Relaxed surfaces of Na4OPd2 (P4/nmm)

Miller indices refer to the conventional cell with roughly a = 3.9 Å, c = 14.7 Å. A slab's termination, or an adsorbate's site, needn't be the most stable one. Unless it was free, the lattice is the bulk crystal's, which may come from another functional.

A (113) slab (40 Na, 10 O and 20 Pd atoms), relaxed in r2SCAN with the first 18 atoms held:
70
Lattice="5.5679 0 0 2.784 16.7766 0 0 0 26.8923" pbc="T T F"
O 2.784 14.492 11.709
Na 4.176 12.619 12.239
Na 6.96 12.619 12.239
O 2.784 10.746 12.769
Pd 5.568 6.138 13.334
Na 4.176 8.814 13.265
Na 6.96 8.814 13.265
Na 1.392 3.537 13.446
Na 4.176 3.537 13.446
Pd 2.784 6.189 13.363
Pd 2.784 0.886 13.529
Pd 5.568 0.937 13.558
Na 4.176 15.037 13.627
Na 6.96 15.037 13.627
O 5.568 13.106 14.124
Na 4.176 11.233 14.653
Na 6.96 11.233 14.653
O 5.568 9.36 15.183
Na 4.072 14.144 7.244
Na 2.184 10.41 7.384
Na 1.457 0.569 7.969
O 2.987 12.399 8.069
Na 4.219 5.564 8.196
Na 1.438 5.595 8.266
Na 3.992 0.242 8.482
Na 4.718 11.04 8.51
O 5.211 15.369 8.915
Pd 5.584 2.676 9.1
Pd 2.824 2.8 9.11
Pd 2.846 8.079 9.088
Pd 5.618 8.101 9.066
Na 6.742 13.323 9.088
Na 3.961 13.54 9.854
O 5.505 11.923 10.496
Na 7.042 10.275 10.637
Na 3.796 16.212 10.733
Na 5.612 4.6 10.946
Na 2.832 4.646 10.997
Na 4.156 10.104 10.953
Na 6.551 15.733 10.953
Pd 1.42 7.103 11.138
Pd 4.221 7.085 11.142
Pd 4.221 1.794 11.274
Pd 1.459 1.961 11.302
Pd 4.109 5.114 15.59
Pd 1.347 5.281 15.619
Pd 6.932 16.748 15.754
Pd 4.131 16.767 15.751
Na 2.736 2.429 15.895
Na 5.524 2.475 15.946
Na 1.801 8.119 15.939
Na 4.196 13.748 15.939
Na 4.556 7.639 16.16
Na 6.878 13.577 16.255
O 2.847 11.929 16.396
Na 4.391 10.311 17.039
Pd 2.744 4.275 17.783
Pd 5.551 4.399 17.792
Na 7.177 10.529 17.804
Pd 2.734 15.751 17.827
Pd 5.506 15.773 17.804
O 3.141 8.482 17.977
Na 1.576 6.833 18.41
Na 3.634 12.811 18.383
Na 4.13 1.48 18.626
Na 1.349 1.511 18.696
O 5.365 11.452 18.824
Na 4.111 6.506 18.924
Na 6.168 13.441 19.508
Na 4.28 9.707 19.648

A (113) slab (40 Na, 10 O and 20 Pd atoms), relaxed in r2SCAN with the first 26 atoms held:
70
Lattice="5.5679 0 0 2.784 16.7766 0 0 0 26.8092" pbc="T T F"
O 5.568 9.36 11.562
Pd 2.784 4.752 12.127
Na 1.392 7.428 12.058
Na 4.176 7.428 12.058
Na 1.392 2.152 12.239
Na 4.176 2.152 12.239
Pd 5.568 4.803 12.156
Pd 2.784 16.277 12.322
Na 4.176 13.651 12.42
Na 6.96 13.651 12.42
Pd 5.568 16.328 12.351
O 2.784 11.72 12.916
Na 4.176 9.847 13.446
Na 6.96 9.847 13.446
O 2.784 7.974 13.976
Pd 5.568 3.366 14.541
Na 1.392 6.042 14.472
Na 4.176 6.042 14.472
Pd 2.784 3.417 14.57
Na 1.392 0.766 14.653
Na 4.176 0.766 14.653
Pd 5.568 14.891 14.736
Na 4.176 12.266 14.835
Na 6.96 12.266 14.835
Pd 2.784 14.942 14.766
O 5.568 10.334 15.331
Na 1.391 4.995 7.315
Na 4.177 4.995 7.315
Pd 2.784 2.194 7.636
Pd 5.568 2.248 7.643
Na 4.067 16.347 7.561
Na 7.069 16.347 7.561
O 2.784 14.519 8.299
Na 4.058 12.591 8.654
Na 7.077 12.591 8.654
O 2.784 10.759 9.311
Na 4.163 8.908 9.449
Na 6.973 8.908 9.449
Pd 5.568 6.116 9.709
Na 1.393 3.545 9.803
Na 4.175 3.545 9.803
Pd 2.784 6.145 9.755
Pd 2.784 0.844 9.935
Pd 5.568 0.918 9.99
Na 4.195 15.025 10.035
Na 6.941 15.025 10.035
O 5.568 13.082 10.45
Na 4.18 11.207 11.069
Na 6.956 11.207 11.069
Na 4.18 8.493 15.799
Na 6.956 8.493 15.799
O 5.568 6.646 16.429
Pd 2.784 2.085 16.9
Pd 5.568 2.163 16.934
Na 1.379 4.729 16.867
Na 4.189 4.729 16.867
Pd 2.784 13.526 17.006
Pd 5.568 13.585 17.037
Na 4.169 10.802 17.358
Na 6.967 10.802 17.358
O 2.784 8.996 17.541
Na 4.172 16.096 17.504
Na 6.964 16.096 17.504
Na 1.503 7.207 18.227
Na 4.065 7.207 18.227
O 2.784 5.346 18.585
Pd 2.784 1.116 19.304
Pd 5.568 1.219 19.325
Na 1.499 3.649 19.429
Na 4.069 3.649 19.429

A (101) slab (24 Na, 6 O and 12 Pd atoms), relaxed in r2SCAN:
42
Lattice="3.9371 0 0 0 15.0732 0 0 0 26.6647" pbc="T T F"
Na 0.984 1.792 7.512
Na 0.984 6.228 7.999
Pd 2.953 3.833 8.33
Na 2.953 13.714 8.583
O 0.984 15.037 9.032
Na 0.984 10.636 9.243
Pd 2.953 8.203 9.346
Na 2.953 1.228 9.439
Pd 0.984 3.479 10.078
O 2.953 11.982 10.109
Na 2.953 5.681 10.388
Na 0.984 13.189 10.506
Pd 0.984 7.865 11.079
Na 0.984 0.79 11.324
Na 2.953 10.138 11.46
Pd 2.953 2.98 11.892
Na 0.984 5.214 12.368
Na 2.953 12.756 12.379
O 0.984 14.058 12.803
Pd 2.953 7.357 12.896
Na 2.953 0.304 13.251
Na 0.984 9.628 13.413
Pd 0.984 2.574 13.769
O 2.953 10.946 13.861
Na 2.953 4.717 14.297
Na 0.984 12.249 14.286
Pd 0.984 6.952 14.773
Na 0.984 14.866 15.205
Na 2.953 9.141 15.341
Pd 2.953 2.066 15.586
Na 2.953 11.815 16.158
Na 0.984 4.25 16.276
Pd 2.953 6.452 16.587
O 0.984 13.023 16.555
Na 0.984 8.703 17.226
Pd 0.984 1.728 17.319
Na 2.953 14.369 17.422
O 2.953 9.967 17.633
Na 0.984 11.29 18.082
Pd 0.984 6.098 18.335
Na 2.953 3.703 18.665
Na 2.953 8.14 19.152

A (111) slab (32 Na, 8 O and 16 Pd atoms), relaxed in r2SCAN with the first 18 atoms held:
56
Lattice="5.5679 0 0 2.784 14.8138 0 0 0 25.7575" pbc="T T F"
O 5.568 12.17 11.256
Na 1.392 6.099 11.512
Na 4.176 6.099 11.512
O 5.568 0.028 11.767
Na 4.176 10.505 12.355
Na 6.96 10.505 12.355
Pd 2.784 3.619 12.454
Pd 5.568 3.677 12.465
Na 4.176 13.244 12.879
Na 6.96 13.244 12.879
Pd 2.784 7.998 13.292
Pd 5.568 8.055 13.303
Na 1.392 1.17 13.403
Na 4.176 1.17 13.403
O 2.784 11.646 13.99
Na 1.392 5.576 14.246
Na 4.176 5.576 14.246
O 5.568 14.319 14.502
Na 4.855 13.679 7.455
Na 2.633 10.92 7.659
Na 4.854 0.117 7.81
Na 2.662 2.41 8.066
Na 5.526 5.824 8.207
O 2.972 12.986 8.303
Pd 4.135 8.471 8.414
Pd 6.883 8.502 8.439
Na 2.74 6.061 8.658
O 2.911 0.295 8.971
Na 5.249 10.816 9.529
Na 7.046 13.332 10.022
Pd 1.36 3.925 10.097
Pd 4.17 3.906 10.082
Na 4.193 13.559 10.136
Na 1.366 1.332 10.498
Na 4.162 1.316 10.602
Pd 5.527 8.351 10.69
Pd 2.747 8.496 10.657
Pd 5.605 3.178 15.101
Pd 2.825 3.323 15.067
Na 4.19 10.358 15.156
Na 6.986 10.343 15.259
Na 6.942 12.93 15.621
Pd 6.992 7.75 15.661
Pd 4.182 7.769 15.676
Na 4.09 13.157 15.735
Na 3.103 0.858 16.228
O 5.441 11.38 16.787
Na 5.612 5.614 17.1
Pd 1.469 3.173 17.318
Pd 4.217 3.204 17.343
O 2.596 13.502 17.455
Na 2.826 5.85 17.55
Na 5.69 9.264 17.691
Na 3.498 11.558 17.947
Na 0.151 0.755 18.098
Na 6.281 12.809 18.303

A (001) slab (16 Na, 4 O and 8 Pd atoms), relaxed in r2SCAN with the first 12 atoms held:
28
Lattice="5.5679 0 0 0 5.5679 0 0 0 29.3699" pbc="T T F"
Na 0 1.392 12.988
Na 2.784 1.392 12.988
Na 0 4.176 12.988
Na 2.784 4.176 12.988
Pd 1.392 0 15.216
Pd 4.176 2.784 15.216
Pd 4.176 0 15.274
Pd 1.392 2.784 15.274
Na 0 1.392 17.474
Na 2.784 1.392 17.474
Na 0 4.176 17.474
Na 2.784 4.176 17.474
Na 2.784 1.392 7.767
Na 0 4.176 7.766
O 1.392 0 8.923
O 4.176 2.784 8.923
Na 0 1.392 9.996
Na 2.784 4.176 9.996
Na 2.784 1.392 10.356
Na 0 4.176 10.356
O 4.176 0 11.635
O 1.392 2.784 11.635
Pd 3.825 0.351 19.788
Pd 1.743 2.433 19.788
Pd 4.527 3.135 19.785
Pd 1.041 5.217 19.785
Na 0 1.392 21.788
Na 2.784 4.176 21.788

A (001) slab (32 Na, 8 O and 16 Pd atoms), relaxed in r2SCAN:
56
Lattice="7.8743 0 0 0 7.8743 0 0 0 29.3699" pbc="T T F"
Na 2.959 0.983 7.53
Na 6.896 0.983 7.532
Na 2.959 4.92 7.532
Na 6.896 4.92 7.53
Pd 4.927 0.434 9.5
Pd 0.991 1.532 9.5
Pd 0.99 4.371 9.5
Pd 4.928 5.469 9.5
Pd 3.502 2.95 9.559
Pd 6.354 2.953 9.559
Pd 2.416 6.89 9.559
Pd 7.439 6.887 9.559
Na 2.959 0.983 11.658
Na 6.896 0.983 11.652
Na 2.959 4.92 11.652
Na 6.896 4.92 11.658
Na 0.991 2.952 12.02
Na 4.928 6.889 12.02
Na 4.928 2.952 12.051
Na 0.991 6.889 12.051
O 0.991 0.987 13.294
O 4.927 0.979 13.294
O 0.99 4.916 13.294
O 4.928 4.924 13.294
Na 2.959 0.983 14.546
Na 6.896 0.983 14.534
Na 2.959 4.92 14.534
Na 6.896 4.92 14.546
Na 0.991 2.952 14.771
Na 4.928 2.952 14.783
Na 0.991 6.889 14.783
Na 4.928 6.889 14.771
O 2.959 2.947 16.024
O 6.897 2.956 16.024
O 2.959 6.893 16.024
O 6.896 6.884 16.024
Na 2.959 0.983 17.297
Na 6.896 0.983 17.266
Na 2.959 4.92 17.266
Na 6.896 4.92 17.297
Na 0.991 2.952 17.659
Na 4.928 2.952 17.666
Na 0.991 6.889 17.666
Na 4.928 6.889 17.659
Pd 0.448 0.984 19.758
Pd 5.47 0.982 19.758
Pd 2.959 2.403 19.817
Pd 6.897 3.5 19.817
Pd 1.533 4.919 19.758
Pd 4.385 4.921 19.758
Pd 6.896 6.34 19.817
Pd 2.96 7.438 19.817
Na 0.991 2.952 21.787
Na 4.928 2.952 21.785
Na 0.991 6.889 21.785
Na 4.928 6.889 21.787
